Relaxed structures from a DFT study of the aqueous equilibrium [RuO2F(OH)(H2O)] + HF ⇌ [RuO2F2(H2O)2]

They can include metastable forms and fragments. Learned potentials proposed many of the starting structures.

A dissolved species (2 F, 4 H, 4 O and 1 Ru atoms, triplet), relaxed in B3LYP-D4 in a continuum of water:
11
pbc="F F F"
Ru -0.259 0.122 0.856
F 1.291 -1.048 0.751
F 0.698 1.169 2.162
O -1.16 -0.718 2.027
O -1.121 -1.068 -0.664
O -1.241 1.429 0.356
O 1.121 1.022 -0.714
H 0.671 1.429 -1.473
H -0.949 -0.72 -1.558
H 1.741 0.369 -1.081
H -0.791 -1.986 -0.662

A dissolved species (2 F, 2 H, 3 O and 1 Ru atoms, triplet), relaxed in B3LYP-D4 in a continuum of water:
8
pbc="F F F"
Ru -0.24 -0.622 0.115
F -1.717 -0.145 -0.94
F -1.139 -2.284 0.465
O 1.178 -1.359 -0.451
O -0.074 -0.224 1.753
O 0.525 1.238 -0.513
H 1.45 1.392 -0.244
H 0.016 2.004 -0.185

A dissolved species (2 F, 2 H, 3 O and 1 Ru atoms, singlet), relaxed in B3LYP-D4 in a continuum of water:
8
pbc="F F F"
Ru 0.332 0.238 0.543
F 1.445 1.041 1.892
F 1.905 -0.271 -0.378
O -0.26 -0.915 1.593
O -0.304 1.702 0.067
O -0.788 -0.736 -0.973
H -0.577 -0.425 -1.873
H -1.753 -0.635 -0.872

A dissolved species (2 F, 4 H, 4 O and 1 Ru atoms, singlet), relaxed in B3LYP-D4 in a continuum of water:
11
pbc="F F F"
Ru -0.227 0.552 -0.662
F -1.867 -0.455 -0.736
F -1.13 1.842 0.445
O 1.33 1.138 0.184
O -0.256 1.31 -2.097
O -0.48 -0.482 1.483
O 0.673 -1.057 -0.964
H 2.066 0.516 0.015
H -0.344 -1.443 1.43
H 0.21 -0.167 2.091
H 0.025 -1.754 -1.189

A dissolved species (2 F, 2 H, 3 O and 1 Ru atoms, singlet), relaxed in B3LYP-D4 in a continuum of water:
8
pbc="F F F"
Ru -0.374 -0.122 -0.16
F -0.149 -0.227 -2.042
F 0.283 0.225 1.588
O -1.922 -0.548 0.05
O -0.036 1.681 -0.446
O 0.876 -1.494 -0.158
H 0.125 2.122 0.414
H 1.199 -1.638 0.755

A dissolved species (2 F, 4 H, 4 O and 1 Ru atoms, singlet), relaxed in B3LYP-D4 in a continuum of water:
11
pbc="F F F"
Ru -0.426 0.467 -0.664
F -2.099 -0.475 -0.525
F -1.187 1.806 0.494
O 1.207 1.091 -0.002
O -0.602 1.184 -2.109
O -0.437 -0.5 1.517
O 0.289 -1.218 -1.042
H 1.968 0.506 -0.184
H -0.273 -1.456 1.472
H 0.295 -0.145 2.049
H 1.264 -1.259 -1.007

A dissolved species with 12 outer waters (2 F, 26 H, 15 O and 1 Ru atoms, triplet), relaxed in B3LYP-D4 in a continuum of water:
44
pbc="F F F"
Ru -0.285 -1.523 -2.956
F 0.756 -0.32 -3.96
F -0.655 -2.396 -4.656
O 0.335 -2.938 -2.251
O -1.929 -1.348 -2.579
O 0.235 -0.371 -1.369
H 1.153 -0.613 -0.927
H -0.504 -0.24 -0.664
O -0.073 -3.644 0.571
H 0.036 -3.445 -0.377
H -0.905 -3.177 0.836
O -1.652 2.285 -3.319
H -1.89 3.14 -3.709
H -0.851 2.463 -2.778
O -3.416 1.257 -1.482
H -3.897 1.996 -1.079
H -2.829 1.673 -2.163
O -0.954 2.207 1.836
H -0.017 2.142 2.148
H -1.011 3.053 1.367
O -1.667 0.128 0.255
H -1.387 0.873 0.851
H -2.348 0.524 -0.352
O 1.422 -0.649 3.74
H 0.52 -0.824 4.048
H 1.596 -1.331 3.044
O 2.496 -0.815 -0.378
H 2.731 0.104 -0.087
H 2.417 -1.367 0.439
O 2.862 1.82 0.232
H 2.182 2.165 -0.379
H 2.447 1.874 1.125
O 2.004 -2.438 1.763
H 2.658 -3.112 2.001
H 1.234 -2.931 1.36
O 1.614 1.828 2.693
H 1.569 0.922 3.104
H 1.944 2.42 3.386
O 0.538 2.413 -1.528
H 0.018 2.674 -0.75
H 0.47 1.434 -1.542
O -2.349 -2.3 1.277
H -2.152 -1.378 0.974
H -2.465 -2.234 2.237

A dissolved species with 12 outer waters (2 F, 26 H, 15 O and 1 Ru atoms, triplet), relaxed in B3LYP-D4 in a continuum of water:
44
pbc="F F F"
Ru -2.673 1.349 -0.614
F -2.729 2.957 -1.589
F -4.604 1.29 -0.843
O -2.446 -0.21 -1.249
O -2.76 1.278 1.075
O -0.651 1.663 -0.604
H -0.14 0.891 -0.146
H -0.413 2.496 -0.032
O -1.406 0.041 3.868
H -1.176 -0.435 4.68
H -1.422 -0.646 3.166
O -1.472 -1.642 1.621
H -1.258 -2.536 1.234
H -2.221 -1.312 1.099
O -0.778 -3.925 0.372
H -0.887 -3.56 -0.54
H 0.198 -3.999 0.495
O 1.989 -4.014 0.624
H 2.207 -3.178 0.146
H 2.271 -3.86 1.538
O -1.186 -2.736 -2.1
H -0.374 -2.317 -2.47
H -1.739 -1.979 -1.844
O 0.639 1.645 2.811
H 0.829 1.016 2.081
H -0.096 1.193 3.288
O 2.395 -1.649 -0.729
H 3.29 -1.283 -0.793
H 2.007 -1.592 -1.641
O -0.078 3.562 0.978
H 0.746 4.035 0.71
H 0.173 2.982 1.741
O 0.296 1.199 -3.221
H -0.009 1.46 -2.326
H 1.02 1.809 -3.428
O 0.598 -0.149 0.669
H 1.263 -0.697 0.184
H -0.108 -0.758 1.007
O 1.058 -1.407 -3.058
H 1.434 -1.681 -3.908
H 0.809 -0.45 -3.163
O 2.181 4.872 0.095
H 3.001 4.478 0.432
H 2.221 5.798 0.385

A dissolved species with 12 outer waters (2 F, 26 H, 15 O and 1 Ru atoms, singlet), relaxed in B3LYP-D4 in a continuum of water:
44
pbc="F F F"
Ru -2.614 -1.614 -0.797
F -1.808 -2.026 -2.508
F -2.929 -0.954 0.963
O -4.028 -2.388 -1.051
O -2.378 0.135 -1.282
O -1.162 -2.483 -0.09
H -2.491 0.823 -0.498
H -1.011 -2.298 0.929
O 0.653 -1.253 -3.623
H 0.484 -0.312 -3.387
H -0.208 -1.671 -3.436
O 1.522 0.51 3.975
H 1.8 -0.385 3.668
H 2.324 1.051 3.939
O 3.459 -2.267 0.73
H 2.776 -2.201 0.02
H 3.878 -3.131 0.603
O -0.315 0.824 1.926
H 0.292 0.801 1.147
H 0.291 0.895 2.7
O -0.11 1.228 -2.554
H -0.953 0.837 -2.24
H 0.47 1.176 -1.757
O -0.628 -1.895 2.322
H 0.309 -2.098 2.558
H -0.628 -0.911 2.214
O -0.773 3.85 -2.921
H -0.479 2.908 -2.829
H 0.033 4.351 -3.119
O -2.484 1.885 0.558
H -1.747 1.62 1.155
H -2.234 2.772 0.19
O 2.026 -2.06 3.027
H 2.334 -2.728 3.659
H 2.593 -2.17 2.218
O 1.34 0.734 -0.265
H 2.231 1.089 -0.125
H 1.46 -0.224 -0.494
O 1.417 -1.871 -1.037
H 0.533 -2.165 -0.73
H 1.3 -1.722 -2.006
O -1.879 4.331 -0.473
H -1.437 4.213 -1.354
H -1.228 4.794 0.076

A dissolved species with 12 outer waters (2 F, 26 H, 15 O and 1 Ru atoms, singlet), relaxed in B3LYP-D4 in a continuum of water:
44
pbc="F F F"
Ru -1.444 -0.964 3.509
F -3.337 -0.845 3.213
F 0.418 -1.119 3.126
O -1.421 -0.893 5.137
O -1.389 0.564 2.494
O -1.612 -2.592 2.669
H -0.42 0.913 2.273
H -0.728 -2.979 2.369
O 0.108 3.63 0.293
H -0.374 3.139 -0.42
H 0.854 4.058 -0.155
O 1.993 -0.366 0.302
H 2.417 -0.076 -0.545
H 1.206 -0.883 -0.005
O 2.963 -2.577 1.608
H 3.262 -2.326 2.495
H 2.735 -1.724 1.16
O 1.171 2.259 -2.993
H 0.966 2.189 -3.938
H 0.301 2.162 -2.534
O 2.876 0.214 -2.234
H 2.414 -0.594 -2.558
H 2.289 0.956 -2.515
O 1.431 -2.092 -2.855
H 0.804 -2.062 -2.093
H 0.873 -2.054 -3.646
O 0.855 1.539 1.87
H 0.637 2.32 1.299
H 1.31 0.886 1.274
O -1.177 2.137 -1.589
H -1.943 2.596 -2.007
H -1.54 1.343 -1.133
O 0.488 -3.682 1.515
H 0.538 -4.649 1.462
H 1.42 -3.352 1.625
O -0.103 -1.912 -0.579
H -0.906 -1.364 -0.417
H -0.068 -2.608 0.111
O -2.107 -0.062 -0.173
H -2.007 0.182 0.772
H -3.043 -0.289 -0.283
O -3.248 3.505 -2.807
H -3.347 4.386 -2.412
H -4.115 3.087 -2.685

A dissolved species with 12 outer waters (2 F, 28 H, 16 O and 1 Ru atoms, singlet), relaxed in B3LYP-D4 in a continuum of water:
47
pbc="F F F"
Ru 0.787 2.091 -1.027
F -1.141 2.429 -1.065
F 0.874 3.262 0.518
O 2.389 1.384 -0.408
O 1.217 3.187 -2.157
O -0.084 0.791 0.638
O 0.527 0.497 -1.957
H 2.731 0.57 -0.901
H 0.279 -0.13 0.586
H 0.077 1.14 1.556
H -0.399 0.427 -2.358
O 0.632 -1.7 -0.064
H 0.654 -1.275 -0.942
H -0.255 -2.138 0.002
O -3.946 0.575 -1.794
H -3.559 0.326 -0.914
H -4.66 -0.062 -1.949
O 2.969 1.841 2.305
H 2.821 1.659 1.35
H 3.459 1.073 2.635
O -1.888 3.228 1.678
H -1.1 2.922 2.169
H -1.685 3.004 0.75
O 3.176 -2.718 0.08
H 2.215 -2.504 0.108
H 3.241 -3.595 -0.36
O 3.605 -0.633 -1.601
H 3.509 -1.441 -1.029
H 3.197 -0.873 -2.447
O 0.337 1.894 3.047
H 0.179 1.326 3.816
H 1.32 1.915 2.921
O -1.889 -2.677 0.303
H -2.314 -3.061 -0.479
H -2.311 -1.79 0.42
O -2.732 -0.087 0.533
H -3.197 0.362 1.28
H -1.834 0.319 0.519
O -3.875 1.505 2.452
H -3.71 1.256 3.374
H -3.183 2.182 2.239
O -1.727 0.182 -3.29
H -2.574 0.292 -2.782
H -1.748 -0.726 -3.63
O 3.468 -5.208 -1.156
H 2.815 -5.857 -0.851
H 3.334 -5.165 -2.116

A dissolved species with 12 outer waters (2 F, 28 H, 16 O and 1 Ru atoms, singlet), relaxed in B3LYP-D4 in a continuum of water:
47
pbc="F F F"
Ru -0.25 0.487 -2.028
F -2.158 0.455 -1.672
F -0.129 2.195 -1.057
O 1.561 0.314 -1.634
O -0.348 1.108 -3.536
O -0.424 -0.133 0.16
O -0.264 -1.346 -2.293
H 1.856 -0.64 -1.479
H -0.316 -1.114 0.269
H 0.276 0.294 0.74
H -1.157 -1.757 -2.109
O 5.191 0.493 0.618
H 4.572 -0.153 1.032
H 5.588 0.018 -0.128
O -3.479 5.053 0.16
H -2.861 4.345 0.462
H -3.277 5.812 0.727
O -1.767 3.035 0.965
H -1.182 2.784 0.218
H -2.274 2.208 1.149
O -2.848 0.518 1.349
H -2.755 0.249 2.276
H -2.026 0.199 0.908
O -0.016 2.886 3.09
H -0.687 3.004 2.373
H -0.521 2.587 3.862
O 2.312 -2.084 -0.752
H 1.448 -2.471 -0.501
H 2.688 -1.789 0.109
O 3.191 -1.084 1.692
H 3.28 -1.642 2.479
H 2.51 -0.402 1.909
O -0.248 -2.831 0.296
H -0.39 -3.27 1.148
H -1.051 -3.01 -0.248
O -2.349 -2.829 -1.486
H -2.606 -3.576 -2.084
H -3.175 -2.411 -1.202
O 3.048 2.126 -0.138
H 3.868 1.617 0.061
H 2.558 1.56 -0.774
O 1.402 0.982 1.73
H 0.938 1.628 2.317
H 1.986 1.52 1.138
O -2.917 -4.906 -3.153
H -3.702 -5.421 -2.905
H -3.098 -4.607 -4.058

A dissolved species with 12 outer waters (2 F, 28 H, 16 O and 1 Ru atoms, triplet), relaxed in B3LYP-D4 in a continuum of water:
47
pbc="F F F"
Ru -2.313 -0.425 1.216
F -3.317 0.816 0.03
F -3.05 -1.88 0.145
O -1.055 -1.406 1.828
O -3.564 -0.512 2.374
O -1.518 1.248 2.133
H -1.472 2.057 1.516
H -0.579 1.089 2.465
O -0.916 -0.06 -0.427
H 0.035 -0.013 -0.107
H -1.061 0.767 -0.975
O 1.698 -2.758 0.331
H 2.497 -3.165 -0.037
H 1.023 -2.778 -0.402
O -1.39 3.332 0.586
H -0.6 3.861 0.775
H -1.272 2.999 -0.341
O -0.143 -2.526 -1.65
H 0.427 -2.162 -2.371
H -0.591 -1.734 -1.289
O 2.564 0.686 -2.022
H 2.289 0.521 -1.086
H 3.526 0.804 -2.003
O 1.593 -0.025 0.41
H 1.747 -0.998 0.482
H 1.506 0.316 1.332
O 0.956 2.356 -3.492
H 1.602 1.825 -2.966
H 1.328 3.251 -3.524
O 1.545 -1.405 -3.525
H 1.062 -0.986 -4.253
H 1.946 -0.655 -3.024
O 0.947 0.807 2.941
H 0.996 0.014 3.548
H 1.373 1.539 3.412
O 0.993 -1.38 4.483
H 1.053 -2.19 3.912
H 1.761 -1.425 5.072
O -3.763 1.479 -2.55
H -4.433 2.179 -2.585
H -3.739 1.196 -1.609
O 1.043 -3.578 2.869
H 1.279 -3.329 1.942
H 1.69 -4.252 3.124
O -1.192 2.163 -1.849
H -0.464 2.278 -2.511
H -2.045 2.061 -2.328

A dissolved species with 12 outer waters (2 F, 28 H, 16 O and 1 Ru atoms, triplet), relaxed in B3LYP-D4 in a continuum of water:
47
pbc="F F F"
Ru -0.35 -2.523 -0.229
F -1.981 -2.369 -1.348
F -0.24 -4.385 -0.787
O 1.297 -2.459 0.24
O -1.211 -2.916 1.189
O -0.54 -0.5 0.142
H -1.089 0.009 -0.552
H 0.35 -0.003 0.186
O 0.411 -2.023 -2.218
H 1.266 -1.508 -2.181
H -0.197 -1.478 -2.784
O 1.617 0.905 0.054
H 1.22 1.716 -0.339
H 2.028 1.149 0.922
O 0.143 2.719 -1.392
H -0.731 2.273 -1.352
H -0.03 3.665 -1.271
O 0.646 2.382 4.02
H 0.073 2.974 3.511
H 0.143 1.527 4.088
O -0.945 -0.257 -3.749
H -1.314 -0.435 -4.627
H -0.187 0.377 -3.873
O -0.504 -0.082 4.16
H 0.215 -0.583 3.708
H -1.265 -0.13 3.544
O -2.522 -0.356 2.147
H -2.664 -1.299 2.325
H -1.783 -0.352 1.502
O 1.168 1.42 -3.674
H 0.855 1.992 -2.938
H 1.79 0.799 -3.237
O 2.561 -0.441 -2.087
H 3.468 -0.78 -2.054
H 2.399 0.031 -1.232
O 2.63 1.336 2.512
H 3.496 1.732 2.69
H 1.97 1.821 3.077
O -3.976 -0.667 -0.44
H -3.7 -0.51 0.483
H -3.372 -1.376 -0.744
O 1.703 -1.266 2.936
H 2.157 -0.412 2.761
H 1.564 -1.66 2.057
O -1.962 0.901 -1.516
H -1.774 0.499 -2.399
H -2.835 0.544 -1.232
